Relaxed crystal structures

Fe3Al2Cr3O12 (R3), relaxed in r2SCAN:
{"group": "R3", "cell": {"a": 4.922, "c": 27.221}, "sites": [["Fe", "3a", 0, 0, 0.0715], ["Cr", "3a", 0, 0, 0.1779], ["Al", "3a", 0, 0, 0.3275], ["Fe", "3a", 0, 0, 0.4299], ["Cr", "3a", 0, 0, 0.5806], ["Al", "3a", 0, 0, 0.6771], ["Fe", "3a", 0, 0, 0.8262], ["Cr", "3a", 0, 0, 0.9277], ["O", "9b", 0.6946, -0.0007, 0.128], ["O", "9b", 0.2987, -0.0144, 0.375], ["O", "9b", 0.6983, 0.0097, 0.6302], ["O", "9b", 0.3088, -0.0015, 0.8798]]}

FeNb2O6 (P42/mnm), relaxed in r2SCAN:
{"group": "P4_2/mnm", "cell": {"a": 4.778, "c": 9.071}, "sites": [["Fe", "2a", 0, 0, 0], ["Nb", "4e", 0, 0, 0.3296], ["O", "4f", 0.3086, 0.3086, 0], ["O", "8j", 0.2936, 0.2936, 0.3239]]}

FeSiO3 (Pnma), relaxed in r2SCAN:
{"group": "Pbnm", "cell": {"a": 4.89, "b": 4.943, "c": 6.935}, "sites": [["Fe", "4c", 0.9993, 0.0444, 0.25], ["Si", "4b", 0, 0.5, 0], ["O", "4c", 0.0835, 0.4673, 0.25], ["O", "8d", 0.6899, 0.305, 0.0428]]}

BeFe2O4 (Fd-3m), relaxed in r2SCAN:
{"group": "Fd-3m", "origin": 2, "cell": {"a": 8.032}, "sites": [["Be", "8a", 0.125, 0.125, 0.125], ["Fe", "16d", 0.5, 0.5, 0.5], ["O", "32e", 0.2487, 0.2487, 0.2487]]}

FeCr2TiO6 (R3), relaxed in r2SCAN:
{"group": "R3", "cell": {"a": 5.043, "c": 13.535}, "sites": [["Fe", "3a", 0, 0, 0.352], ["Ti", "3a", 0, 0, 0.1568], ["Cr", "3a", 0, 0, 0.653], ["Cr", "3a", 0, 0, 0.8481], ["O", "9b", 0.3141, -0.006, 0.2477], ["O", "9b", 0.6877, -0.0204, 0.7513]]}
